Relaxed point defects in Cu2CdGeS4 (Pmn21)

Each is one defect in a periodic cell, named by the atoms that it adds and removes. Nearby atoms may have rearranged, and its site needn't be the most stable one. Unless it was free, the lattice is the bulk crystal's, which may come from another functional.

One S vacancy (Cd8Cu16Ge8S31, charge -2), relaxed in r2SCAN:
63
Lattice="7.6973 6.535 -6.2931 7.6973 -6.535 -6.2931 -7.6973 6.535 -6.2931" pbc="T T T"
S 7.699 4.585 -16.699
S 5.767 7.684 -16.592
Cu 5.804 5.528 -15.806
S 1.79 5.488 -13.555
S 3.836 8.458 -13.553
S 3.858 1.89 -13.543
S 11.54 1.891 -13.542
S 5.92 5.524 -13.496
S 7.699 2.27 -13.244
Cd 3.804 4.305 -12.672
Ge 7.699 4.447 -12.659
Cu 1.897 1.14 -12.584
Cu 5.793 1.143 -12.593
Cu 9.605 1.144 -12.591
Cu 13.498 1.138 -12.582
Cu 1.911 7.576 -12.632
Cu 5.786 7.684 -12.637
Ge -0.004 4.392 -12.413
S 7.697 -1.933 -10.368
S 7.7 4.582 -10.399
S 5.59 7.522 -10.364
S 5.594 1 -10.329
S 9.803 0.999 -10.326
S 1.932 1.15 -10.301
S -2.01 7.407 -10.335
S 2.01 7.402 -10.332
S 3.755 -2.3 -10.084
S 11.638 -2.301 -10.083
S 3.802 4.269 -10.091
Cd 0.005 3.383 -9.6
Cu 5.693 -1.192 -9.512
Cu 9.699 -1.191 -9.509
Cu 1.894 -1.003 -9.511
Ge 3.784 2.079 -9.516
Ge 11.613 2.078 -9.514
Cd 7.698 2.193 -9.479
Cu 5.743 5.378 -9.494
Ge 3.792 8.57 -9.503
Cd 0.001 8.743 -9.513
Cu -1.876 5.322 -9.35
Cu 1.882 5.317 -9.348
S 5.905 -1.044 -7.266
S 3.863 1.924 -7.261
S 1.779 -1.01 -7.201
S -5.92 5.505 -7.201
S 5.923 5.504 -7.202
S -1.772 5.516 -7.099
S 1.779 5.517 -7.098
S 7.697 -4.336 -7.036
S 0 2.252 -6.966
S 7.699 2.233 -6.925
Cd 3.893 -2.231 -6.38
Ge 7.699 4.412 -6.364
Cu 5.787 1.044 -6.342
Cu 1.913 1.152 -6.344
Cd -3.86 4.274 -6.334
Cd 3.864 4.274 -6.332
Ge 0.006 4.366 -6.296
S 2.11 0.984 -4.07
S 3.902 -2.267 -3.799
Cu 1.962 -1.162 -3.2
Ge 3.905 2.035 -3.21
Cd 0.001 2.206 -3.21

One S vacancy (Cd8Cu16Ge8S31, charge -1, atomic moments summing to 0.6 μB), relaxed in r2SCAN:
63
Lattice="7.6973 6.535 -6.2931 7.6973 -6.535 -6.2931 -7.6973 6.535 -6.2931" pbc="T T T"
S 7.699 4.591 -16.697
S 5.767 7.683 -16.589
Cu 5.802 5.517 -15.796
S 3.852 1.887 -13.542
S 11.547 1.887 -13.541
S 1.754 5.459 -13.506
S 5.928 5.535 -13.492
S 3.831 8.449 -13.549
S 7.698 2.269 -13.234
Cd 3.826 4.299 -12.696
Ge 7.698 4.445 -12.65
Cu 1.902 1.137 -12.58
Cu 5.788 1.137 -12.59
Cu 9.609 1.139 -12.59
Cu 13.495 1.135 -12.578
Cu 1.911 7.575 -12.638
Cu 5.805 7.706 -12.645
Ge -0.002 4.373 -12.384
S 7.698 -1.947 -10.395
S 7.699 4.582 -10.391
S 5.606 7.538 -10.369
S 5.599 0.978 -10.324
S 9.799 0.978 -10.324
S 1.934 1.149 -10.298
S 2.035 7.449 -10.342
S -2.033 7.451 -10.343
S 3.773 -2.297 -10.075
S 11.62 -2.297 -10.074
S 3.851 4.236 -10.12
Cd 0.004 3.261 -9.668
Cu 5.718 -1.194 -9.486
Cu 9.675 -1.193 -9.481
Cu 1.896 -1.015 -9.499
Ge 3.797 2.059 -9.507
Ge 11.601 2.06 -9.507
Cd 7.699 2.194 -9.478
Cu 5.755 5.396 -9.486
Ge 3.815 8.583 -9.495
Cd 0.002 8.758 -9.498
Cu -2.058 5.364 -9.353
Cu 2.059 5.361 -9.352
S 3.869 1.914 -7.255
S 5.943 -1.074 -7.217
S 1.771 -0.999 -7.196
S -5.921 5.511 -7.197
S 5.924 5.51 -7.196
S 0 2.271 -7.059
S -1.769 5.517 -7.135
S 1.772 5.518 -7.134
S 7.698 -4.307 -6.988
S 7.699 2.236 -6.926
Cd 3.874 -2.236 -6.404
Cu 1.894 1.174 -6.352
Ge 7.7 4.413 -6.359
Cu 5.788 1.039 -6.345
Cd -3.863 4.271 -6.331
Cd 3.865 4.272 -6.33
Ge 0.002 4.369 -6.326
S 2.094 1.004 -4.076
S 3.849 -2.298 -3.828
Cu 1.945 -1.138 -3.193
Ge 3.884 2.049 -3.202
Cd 0.001 2.218 -3.177

One Cd vacancy (Cd7Cu16Ge8S32, charge -2), relaxed in r2SCAN:
63
Lattice="7.6973 6.535 -6.2931 7.6973 -6.535 -6.2931 -7.6973 6.535 -6.2931" pbc="T T T"
S 7.698 4.609 -16.678
S 5.728 7.627 -16.583
Cu 5.762 5.497 -15.783
S 3.846 8.46 -13.561
S 3.848 1.926 -13.544
S 11.553 1.926 -13.548
S 1.765 5.512 -13.48
S 5.917 5.539 -13.483
S 7.701 2.281 -13.246
Ge 7.697 4.453 -12.653
Cu 5.79 1.127 -12.611
Cu 9.614 1.132 -12.61
Cd 3.842 4.302 -12.615
Ge 0 4.418 -12.556
Cu 1.928 7.658 -12.615
Cu 5.841 7.73 -12.649
Cu 1.925 1.156 -12.541
Cu 13.478 1.153 -12.546
S 7.699 -1.915 -10.421
S -0.001 4.42 -10.368
S 7.698 4.613 -10.4
S 5.627 7.547 -10.357
S 5.634 1.015 -10.33
S 9.762 1.017 -10.328
S 1.978 1.093 -10.287
S -2.071 7.508 -10.333
S 2.075 7.502 -10.33
S 3.827 -2.264 -10.085
S 11.568 -2.268 -10.086
S 3.863 4.251 -10.075
Cu 5.76 -1.141 -9.473
Cu 9.636 -1.139 -9.47
Cu 1.931 -1.035 -9.482
Ge 3.785 2.056 -9.53
Ge 11.618 2.051 -9.532
Cd 7.697 2.237 -9.483
Cu -1.872 5.34 -9.495
Cu 1.866 5.339 -9.492
Cu 5.763 5.402 -9.458
Ge 3.846 8.627 -9.504
Cd 0.002 8.758 -9.51
S 3.856 1.924 -7.264
S 1.783 -0.999 -7.187
S 5.935 -1.022 -7.189
S -5.922 5.54 -7.177
S -1.76 5.524 -7.199
S 1.764 5.528 -7.197
S 5.926 5.539 -7.177
S 0.002 2.283 -7.096
S 7.7 -4.266 -6.966
S 7.702 2.276 -6.928
Cu 1.862 1.193 -6.355
Cd -3.828 4.292 -6.359
Ge 0.003 4.349 -6.389
Cd 3.829 4.293 -6.361
Cd 3.86 -2.234 -6.322
Cu 5.778 1.123 -6.324
Ge 7.7 4.448 -6.337
S 2.073 1.013 -4.064
S 3.837 -2.286 -3.779
Cu 1.936 -1.132 -3.165
Ge 3.853 2.09 -3.208
Cd 0.001 2.267 -3.195

One Ge vacancy (Cd8Cu16Ge7S32, charge -4), loosely relaxed in r2SCAN:
63
Lattice="7.6973 6.535 -6.2931 7.6973 -6.535 -6.2931 -7.6973 6.535 -6.2931" pbc="T T T"
S 7.699 4.574 -16.697
S 5.658 7.582 -16.631
Cu 5.756 5.41 -15.792
S 11.567 1.942 -13.553
S 3.828 1.945 -13.55
S 5.912 5.477 -13.507
S 3.864 8.462 -13.541
S 1.774 5.529 -13.445
S 7.688 2.234 -13.179
Cu 5.738 1.011 -12.656
Cu 9.625 1.038 -12.666
Ge 7.7 4.412 -12.659
Cu 1.896 1.125 -12.62
Cu 13.497 1.127 -12.619
Cd 3.84 4.289 -12.64
Cu 5.845 7.642 -12.637
Cu 1.919 7.696 -12.641
S 7.697 -1.819 -10.492
S 5.589 0.977 -10.352
S 9.807 0.978 -10.357
S 0.002 4.62 -10.373
S 7.699 4.577 -10.396
S -2.074 7.583 -10.367
S 2.075 7.582 -10.37
S 2.04 1.047 -10.339
S 5.625 7.529 -10.336
S 3.865 -2.264 -10.081
S 11.53 -2.264 -10.084
S 3.852 4.264 -10.108
Cd 7.699 2.157 -9.561
Cu 1.942 -1.124 -9.496
Ge 3.845 2.094 -9.492
Ge 11.55 2.094 -9.492
Ge 3.866 8.639 -9.507
Cu 5.856 -1.169 -9.433
Cu 9.54 -1.167 -9.437
Cu -1.974 5.446 -9.423
Cu 5.768 5.396 -9.448
Cu 1.968 5.45 -9.418
Cd 0.001 8.724 -9.423
Cd 0.001 2.298 -9.199
S 1.79 -1.058 -7.212
S 3.836 1.929 -7.248
S -5.896 5.49 -7.164
S -1.679 5.519 -7.23
S 1.688 5.53 -7.224
S 5.904 5.493 -7.165
S 5.922 -1.005 -7.15
S 7.698 -4.269 -7
S 7.697 2.273 -6.988
S 0.002 2.257 -6.807
Cd -3.598 4.373 -6.384
Cd 3.608 4.377 -6.386
Ge 7.7 4.437 -6.367
Cd 3.86 -2.252 -6.348
Ge 7.698 -2.124 -6.305
Cu 1.858 1.11 -6.345
Cu 5.778 1.159 -6.344
S 2.075 0.995 -4.043
S 3.846 -2.272 -3.818
Cd 0.001 2.477 -3.349
Cu 1.932 -1.137 -3.154
Ge 3.833 2.106 -3.211

One Ge vacancy (Cd8Cu16Ge7S32, charge -3, atomic moments summing to 0.8 μB), relaxed in r2SCAN:
63
Lattice="7.6973 6.535 -6.2931 7.6973 -6.535 -6.2931 -7.6973 6.535 -6.2931" pbc="T T T"
S 7.698 4.583 -16.695
S 5.657 7.581 -16.626
Cu 5.754 5.413 -15.789
S 3.834 1.936 -13.548
S 11.56 1.934 -13.549
S 1.777 5.531 -13.451
S 5.91 5.486 -13.501
S 3.862 8.464 -13.538
S 7.696 2.255 -13.187
Cu 5.753 1.037 -12.666
Cu 9.63 1.043 -12.671
Ge 7.699 4.428 -12.652
Cu 1.898 1.127 -12.619
Cu 13.496 1.128 -12.617
Cd 3.838 4.289 -12.635
Cu 5.848 7.648 -12.649
Cu 1.919 7.692 -12.633
S 7.697 -1.819 -10.511
S 5.592 0.978 -10.351
S 9.804 0.978 -10.352
S 0.001 4.606 -10.401
S 7.699 4.578 -10.393
S -2.07 7.568 -10.357
S 2.071 7.567 -10.36
S 2.041 1.046 -10.334
S 5.628 7.531 -10.334
S 3.862 -2.268 -10.078
S 11.532 -2.268 -10.079
S 3.852 4.262 -10.097
Cu 1.943 -1.122 -9.495
Ge 3.844 2.09 -9.49
Ge 11.551 2.09 -9.49
Cd 7.698 2.163 -9.546
Ge 3.863 8.633 -9.509
Cu 5.858 -1.176 -9.44
Cu 9.536 -1.175 -9.441
Cu -1.952 5.419 -9.432
Cu 1.949 5.422 -9.429
Cu 5.772 5.396 -9.445
Cd 0 8.741 -9.436
Cd 0.001 2.292 -9.216
S 1.789 -1.049 -7.207
S 5.92 -1.005 -7.157
S 3.838 1.93 -7.245
S -5.89 5.491 -7.159
S -1.681 5.544 -7.243
S 1.685 5.544 -7.24
S 5.894 5.492 -7.16
S 7.697 -4.274 -6.996
S 7.697 2.272 -6.975
S 0.002 2.272 -6.81
Cu 1.854 1.113 -6.355
Cd -3.607 4.364 -6.373
Cd 3.614 4.365 -6.373
Ge 7.699 4.437 -6.363
Cd 3.859 -2.25 -6.342
Ge 7.698 -2.125 -6.334
Cu 5.778 1.155 -6.337
S 2.07 0.997 -4.041
S 3.845 -2.273 -3.806
Cd 0.001 2.481 -3.336
Cu 1.928 -1.137 -3.15
Ge 3.835 2.099 -3.215

One interstitial S atom (Cd8Cu16Ge8S33, charge -2), loosely relaxed in r2SCAN:
65
Lattice="7.6973 6.535 -6.2931 7.6973 -6.535 -6.2931 -7.6973 6.535 -6.2931" pbc="T T T"
S 7.708 4.623 -16.668
S 5.626 7.613 -16.604
Cu 5.718 5.431 -15.852
S 1.692 5.749 -13.863
S 11.529 1.908 -13.558
S 3.813 2.065 -13.61
S 6.014 5.566 -13.569
S 3.853 8.484 -13.578
S 7.626 2.227 -13.252
Cd 3.823 4.607 -12.93
Cu 9.576 1.115 -12.701
Ge 7.709 4.384 -12.66
Cu 1.885 7.721 -12.7
Cu 5.791 7.694 -12.668
Cu 1.964 1.114 -12.599
Cu 5.669 1.163 -12.625
Cu 13.51 1.312 -12.551
Ge 0.417 4.432 -12.437
S 2.291 4.117 -11.12
S 7.728 -1.957 -10.506
S 5.627 0.833 -10.355
S 9.745 1.085 -10.435
S 7.739 4.54 -10.426
S 2.005 7.614 -10.413
S 5.602 7.582 -10.401
S 11.571 -2.264 -10.337
S 2.133 0.905 -10.302
S -0.534 4.663 -10.296
S -2.146 7.565 -10.32
S 3.893 -2.299 -10.033
Cu 9.708 -1.102 -9.781
Cd 0.142 2.352 -9.591
Ge 11.514 2.132 -9.531
Cd 7.596 2.168 -9.478
Cu 1.436 5.558 -9.52
Ge 3.802 8.601 -9.501
Cd -0.067 8.78 -9.502
Cu 5.865 -1.264 -9.386
Cu 1.963 -1.19 -9.435
Cu 6.109 5.654 -9.355
Ge 3.938 1.917 -9.342
S 4.477 4.027 -9.274
Cu -2.343 5.506 -9.345
S 1.728 5.521 -7.285
S 1.797 -1.106 -7.168
S 6.128 -1.112 -7.154
S -5.864 5.514 -7.169
S 3.811 1.537 -7.122
S -1.868 5.546 -7.144
S 6.03 5.719 -7.079
S -0.001 2.262 -7.019
S 7.769 -4.247 -6.912
S 7.635 2.332 -6.936
Cd 3.902 4.119 -6.702
Cd 4.033 -2.205 -6.383
Ge -0.035 4.433 -6.441
Cu 1.786 1.034 -6.267
Cu 5.853 0.985 -6.293
Cd -3.862 4.259 -6.267
Ge 7.717 4.497 -6.329
S 1.98 1.041 -4.012
S 3.662 -2.263 -3.849
Ge 3.789 2.159 -3.259
Cu 1.853 -1.071 -3.135
Cd -0.073 2.304 -3.117

One interstitial S atom (Cd8Cu16Ge8S33, charge -1, atomic moments summing to 0.7 μB), relaxed in r2SCAN:
65
Lattice="7.6973 6.535 -6.2931 7.6973 -6.535 -6.2931 -7.6973 6.535 -6.2931" pbc="T T T"
S 7.716 4.666 -16.693
S 5.634 7.575 -16.644
Cu 5.732 5.418 -15.834
S 1.711 5.753 -13.863
S 11.526 1.9 -13.575
S 3.821 2.046 -13.574
S 6.022 5.584 -13.56
S 3.875 8.488 -13.588
S 7.64 2.256 -13.236
Cd 3.793 4.579 -13.076
Cu 9.578 1.144 -12.705
Ge 7.716 4.415 -12.657
Cu 1.903 7.729 -12.73
Cu 5.799 7.701 -12.657
Cu 1.938 1.144 -12.621
Cu 5.701 1.174 -12.599
Cu 13.467 1.177 -12.614
Ge 0.235 4.438 -12.515
S 2.671 4.361 -10.866
S 7.752 -1.999 -10.472
S 9.789 1.062 -10.453
S 7.727 4.547 -10.414
S 5.564 7.543 -10.397
S 1.963 7.716 -10.435
S 11.591 -2.294 -10.289
S 5.703 0.85 -10.329
S 2.148 0.978 -10.328
S -2.121 7.527 -10.279
S -0.461 4.608 -10.231
S 3.897 -2.275 -10.043
Cu 9.726 -1.106 -9.773
Cu 1.969 -1.145 -9.455
Ge 11.548 2.117 -9.536
Cd 7.717 2.169 -9.468
Cd 0.09 2.291 -9.542
S 4.245 4.042 -9.545
Cu 1.37 5.711 -9.514
Ge 3.79 8.622 -9.512
Cd -0.104 8.847 -9.48
Cu 5.874 -1.27 -9.415
Cu 5.988 5.547 -9.42
Ge 3.971 1.816 -9.331
Cu -2.282 5.459 -9.297
S 1.699 5.55 -7.286
S 1.808 -1.063 -7.176
S 6.05 -1.112 -7.166
S -5.905 5.525 -7.177
S 3.882 1.67 -7.107
S -1.867 5.551 -7.094
S 5.946 5.571 -7.148
S 0.022 2.259 -6.982
S 7.704 -4.317 -6.927
S 7.638 2.297 -6.933
Cd 3.798 4.197 -6.629
Cd 3.97 -2.244 -6.36
Ge -0.041 4.427 -6.406
Cu 1.862 1.065 -6.275
Cd -3.894 4.262 -6.283
Ge 7.701 4.46 -6.341
Cu 5.862 0.971 -6.244
S 2.015 1.019 -4.017
S 3.699 -2.268 -3.827
Ge 3.809 2.124 -3.236
Cu 1.871 -1.094 -3.14
Cd -0.075 2.228 -3.131

One interstitial Cu atom (Cd8Cu17Ge8S32, charge +1), relaxed in r2SCAN:
65
Lattice="7.6973 6.535 -6.2931 7.6973 -6.535 -6.2931 -7.6973 6.535 -6.2931" pbc="T T T"
S 7.68 4.621 -16.714
S 5.569 7.508 -16.693
Cu 5.753 5.387 -15.773
S 3.867 1.911 -13.564
S 11.541 1.937 -13.57
S 3.851 8.474 -13.57
S 1.773 5.548 -13.513
S 5.937 5.55 -13.505
S 7.699 2.275 -13.249
Cu 13.479 1.145 -12.669
Cd 3.876 4.304 -12.722
Ge 7.7 4.439 -12.66
Cu 5.798 1.126 -12.641
Cu 9.613 1.146 -12.639
Cu 1.903 1.245 -12.565
Cu 1.923 7.682 -12.636
Cu 5.773 7.681 -12.637
Cu 1.812 3.254 -10.715
S -0.005 4.614 -10.47
S 7.709 -1.93 -10.405
S 5.69 0.982 -10.369
S 9.763 0.988 -10.37
S 7.703 4.607 -10.417
S 2.078 7.555 -10.366
S 5.621 7.563 -10.368
S 2.109 1.011 -10.293
S -2.047 7.521 -10.336
S 3.844 -2.266 -10.117
S 11.552 -2.289 -10.091
S 3.908 4.225 -10.113
Cu 1.906 -1.246 -9.451
Cu 5.762 -1.152 -9.505
Cu 9.641 -1.141 -9.485
Ge 3.965 2.039 -9.45
Ge 11.515 2.086 -9.52
Cd 7.735 2.248 -9.491
Cu -1.982 5.382 -9.453
Cu 1.966 5.45 -9.465
Cu 5.84 5.478 -9.469
Ge 3.85 8.64 -9.515
Cd 0.008 8.788 -9.5
Cd -0.212 2.163 -9.359
S 1.776 -1.006 -7.204
S 5.889 -0.978 -7.24
S 3.883 1.923 -7.224
S -1.761 5.515 -7.201
S 1.783 5.532 -7.203
S 5.915 5.532 -7.211
S -5.931 5.582 -7.184
S 7.685 -4.248 -6.986
S 7.71 2.288 -6.951
S 0.032 2.26 -6.886
Cd 3.843 -2.238 -6.356
Ge 7.661 -2.066 -6.446
Cd -3.867 4.312 -6.375
Ge 7.701 4.455 -6.37
Cu 1.961 1.112 -6.32
Cu 5.815 1.137 -6.307
Cd 3.853 4.309 -6.339
Ge 0.014 4.444 -6.349
S 2.096 0.978 -4.054
S 3.841 -2.284 -3.812
Cu 1.93 -1.143 -3.159
Ge 3.863 2.077 -3.224
Cd 0.021 2.222 -3.245

One interstitial Cd atom (Cd9Cu16Ge8S32, charge +2), relaxed in r2SCAN:
65
Lattice="7.6973 6.535 -6.2931 7.6973 -6.535 -6.2931 -7.6973 6.535 -6.2931" pbc="T T T"
S 7.709 4.517 -16.73
S 5.688 7.586 -16.628
Cu 5.712 5.273 -15.796
S 3.827 1.893 -13.571
S 11.556 1.893 -13.572
S 1.804 5.578 -13.559
S 3.874 8.439 -13.549
S 5.911 5.415 -13.425
S 7.687 2.183 -13.226
Cu 1.881 1.134 -12.636
Cu 5.744 1.112 -12.633
Cu 9.635 1.125 -12.632
Cu 13.498 1.144 -12.63
Cd 3.701 4.208 -12.615
Cu 5.798 7.641 -12.625
Cu 1.929 7.689 -12.63
Ge 7.703 4.293 -12.544
S 0.029 4.967 -10.54
S 7.717 -1.913 -10.415
S 5.571 1.018 -10.374
S 9.798 1.023 -10.371
S 5.656 7.519 -10.354
S -2.115 7.558 -10.362
S 2.116 7.575 -10.364
S 1.978 1.07 -10.336
S 7.704 4.563 -10.338
S 3.94 -2.282 -10.122
S 11.503 -2.285 -10.121
S 3.857 4.262 -10.091
Cd -0.08 2.742 -9.645
Cu 2.027 -1.296 -9.524
Cu 5.808 -1.089 -9.509
Cu 9.634 -1.098 -9.516
Ge 3.826 2.1 -9.485
Ge 11.545 2.098 -9.485
Cd 7.68 2.164 -9.481
Cu -1.958 5.409 -9.483
Cu 2.012 5.44 -9.477
Cu 5.768 5.394 -9.457
Ge 3.893 8.624 -9.52
Cd -0.004 8.671 -9.481
Cd 0.052 0.14 -8.573
S 5.923 -0.951 -7.261
S 3.804 1.897 -7.255
S -5.914 5.527 -7.193
S -1.775 5.528 -7.224
S 1.796 5.534 -7.22
S 5.925 5.534 -7.188
S 1.821 -1.158 -7.122
S -0.009 2.32 -7.008
S 7.693 -4.214 -6.936
S 7.692 2.248 -6.945
Ge 7.713 -2.016 -6.46
Cd -3.841 4.282 -6.374
Cd 3.858 4.277 -6.372
Ge 7.702 4.419 -6.417
Ge 0.013 4.518 -6.352
Cd 4.045 -2.338 -6.314
Cu 1.872 1.087 -6.347
Cu 5.753 1.158 -6.331
S 2.04 0.992 -4.066
S 3.86 -2.273 -3.792
Cu 1.944 -1.138 -3.172
Ge 3.811 2.085 -3.227
Cd -0.002 2.248 -3.202

One interstitial Cd atom (Cd9Cu16Ge8S32, charge +1, atomic moments summing to 0.7 μB), relaxed in r2SCAN:
65
Lattice="7.6973 6.535 -6.2931 7.6973 -6.535 -6.2931 -7.6973 6.535 -6.2931" pbc="T T T"
S 7.705 4.524 -16.728
S 5.617 7.585 -16.667
Cu 5.685 5.299 -15.807
S 3.83 1.885 -13.583
S 11.559 1.883 -13.585
S 3.882 8.435 -13.557
S 1.805 5.573 -13.533
S 5.87 5.365 -13.42
S 7.694 2.186 -13.229
Cu 1.89 1.135 -12.646
Cu 5.754 1.134 -12.627
Cu 9.633 1.136 -12.626
Cu 13.499 1.139 -12.644
Cd 3.7 4.189 -12.592
Ge 7.702 4.3 -12.558
Cu 5.81 7.613 -12.64
Cu 1.938 7.693 -12.632
S 0.024 4.913 -10.514
S 5.609 1.028 -10.367
S 9.769 1.031 -10.364
S 2.054 1.063 -10.371
S 5.66 7.523 -10.365
S -2.107 7.56 -10.364
S 2.11 7.576 -10.368
S 7.716 -1.864 -10.338
S 7.706 4.574 -10.349
S 3.935 -2.281 -10.133
S 11.496 -2.284 -10.136
S 3.852 4.272 -10.071
Cd -0.065 2.657 -9.657
Cu 2.04 -1.262 -9.529
Cu 5.779 -1.079 -9.494
Cu 9.658 -1.085 -9.494
Ge 3.851 2.101 -9.502
Ge 11.525 2.101 -9.5
Cd 7.685 2.184 -9.479
Cu -1.952 5.417 -9.464
Cu 1.998 5.445 -9.464
Cu 5.773 5.395 -9.461
Ge 3.892 8.625 -9.529
Cd -0.003 8.688 -9.482
Cd 0.038 0.128 -8.554
S 3.812 1.899 -7.267
S 5.911 -0.959 -7.24
S -5.917 5.523 -7.198
S 5.927 5.525 -7.194
S -1.778 5.556 -7.208
S 1.791 5.556 -7.21
S 1.849 -1.182 -7.116
S 7.695 2.243 -6.952
S -0.007 2.311 -7.045
S 7.696 -4.218 -6.948
Ge 7.708 -2.021 -6.445
Cu 1.876 1.083 -6.353
Cd -3.826 4.287 -6.392
Cd 3.837 4.285 -6.392
Ge 7.703 4.412 -6.41
Cd 4.028 -2.354 -6.297
Cu 5.753 1.158 -6.334
Ge 0.008 4.501 -6.303
S 2.04 0.997 -4.072
S 3.865 -2.264 -3.775
Cu 1.943 -1.134 -3.174
Ge 3.813 2.088 -3.234
Cd -0.001 2.278 -3.222

One interstitial Ge atom (Cd8Cu16Ge9S32, charge +2), relaxed in r2SCAN:
65
Lattice="7.6973 6.535 -6.2931 7.6973 -6.535 -6.2931 -7.6973 6.535 -6.2931" pbc="T T T"
S 7.685 4.637 -16.71
S 5.632 7.534 -16.626
Cu 5.744 5.393 -15.772
S 3.855 1.667 -13.629
S 3.852 8.565 -13.563
S 11.55 1.955 -13.47
S 1.784 5.483 -13.488
S 5.907 5.485 -13.487
S 7.695 2.269 -13.215
Cd 3.833 3.936 -12.778
Cu 1.881 1.113 -12.596
Cu 5.825 1.105 -12.594
Cu 9.607 1.13 -12.602
Cu 13.491 1.122 -12.606
Ge 7.712 4.43 -12.614
Cu 1.875 7.718 -12.642
Cu 5.839 7.723 -12.648
Ge 3.87 6.502 -11.647
S 7.707 -1.896 -10.419
S 0.032 4.638 -10.381
S 7.663 4.64 -10.384
S -2.062 7.496 -10.385
S 2.069 0.99 -10.335
S 5.634 0.993 -10.334
S 9.766 1 -10.33
S 2.054 7.677 -10.266
S 5.649 7.681 -10.262
S 11.545 -2.314 -10.069
S 3.848 -2.176 -10.065
S 3.843 4.189 -10.14
Ge 11.549 2.098 -9.555
Cu 1.901 -1.131 -9.459
Cu 5.794 -1.13 -9.46
Cu 9.647 -1.142 -9.477
Ge 3.852 2.022 -9.46
Cd 0.008 2.253 -9.505
Cd 7.695 2.257 -9.504
Cu -1.918 5.387 -9.467
Cu 1.992 5.45 -9.492
Cu 5.689 5.44 -9.503
Ge 3.848 8.801 -9.371
Cd -0.183 8.876 -9.435
S 1.763 -1.028 -7.198
S 5.932 -1.029 -7.199
S 3.861 1.897 -7.23
S -5.957 5.517 -7.198
S -1.74 5.512 -7.2
S 1.798 5.533 -7.204
S 5.9 5.527 -7.211
S 0.044 2.262 -6.955
S 7.673 2.265 -6.956
S 7.703 -4.266 -6.923
Ge 0.026 4.433 -6.366
Ge 7.673 4.434 -6.365
Cd 3.847 -2.184 -6.296
Ge 7.68 -2.104 -6.319
Cu 1.933 1.098 -6.35
Cu 5.792 1.099 -6.348
Cd 3.848 4.28 -6.336
Cd -3.849 4.411 -6.322
S 2.069 0.959 -4.093
S 3.847 -2.26 -3.763
Ge 3.852 2.026 -3.271
Cu 1.913 -1.149 -3.171
Cd 0.2 2.347 -3.14

One interstitial Ge atom (Cd8Cu16Ge9S32, charge +1, atomic moments summing to 0.7 μB), loosely relaxed in r2SCAN:
65
Lattice="7.6973 6.535 -6.2931 7.6973 -6.535 -6.2931 -7.6973 6.535 -6.2931" pbc="T T T"
S 7.683 4.644 -16.711
S 5.628 7.543 -16.657
Cu 5.741 5.411 -15.774
S 3.856 1.699 -13.625
S 3.853 8.489 -13.559
S 11.55 1.953 -13.482
S 1.749 5.503 -13.498
S 5.945 5.502 -13.497
S 7.688 2.274 -13.207
Cd 3.837 3.986 -12.774
Cu 1.892 1.119 -12.588
Cu 5.818 1.111 -12.587
Cu 9.603 1.125 -12.63
Cu 13.495 1.115 -12.633
Ge 7.72 4.435 -12.612
Cu 1.85 7.711 -12.613
Cu 5.861 7.711 -12.617
Ge 3.862 6.53 -11.66
S 7.709 -1.889 -10.421
S 9.771 1.008 -10.362
S 0.028 4.627 -10.377
S 7.67 4.628 -10.378
S -2.056 7.503 -10.373
S 2.078 0.986 -10.325
S 5.623 0.989 -10.324
S 3.845 4.181 -10.157
S 2.016 7.667 -10.219
S 5.687 7.669 -10.215
S 11.546 -2.305 -10.066
S 3.847 -2.19 -10.077
Ge 11.548 2.147 -9.559
Cu 1.911 -1.138 -9.469
Cu 5.783 -1.138 -9.472
Cu 9.651 -1.126 -9.481
Cd 0.002 2.234 -9.51
Cd 7.701 2.235 -9.509
Cu -1.912 5.387 -9.464
Cu 1.998 5.437 -9.509
Cu 5.691 5.433 -9.519
Ge 3.85 2.039 -9.408
Ge 3.849 8.776 -9.391
Cd -0.171 8.88 -9.427
S 1.767 -1.029 -7.207
S 5.929 -1.032 -7.209
S 3.859 1.87 -7.165
S -5.95 5.517 -7.189
S -1.746 5.511 -7.192
S 1.806 5.527 -7.216
S 5.892 5.521 -7.222
S 0.037 2.265 -6.953
S 7.674 2.268 -6.954
S 7.711 -4.262 -6.913
Ge 0.034 4.438 -6.369
Ge 7.666 4.439 -6.367
Cd 3.847 -2.185 -6.321
Ge 7.674 -2.101 -6.318
Cu 1.908 1.089 -6.341
Cu 5.813 1.086 -6.339
Cd -3.85 4.343 -6.34
Cd 3.849 4.271 -6.337
S 2.062 0.968 -4.081
S 3.847 -2.196 -3.817
Ge 3.852 2.033 -3.273
Cu 1.909 -1.145 -3.167
Cd 0.183 2.35 -3.133
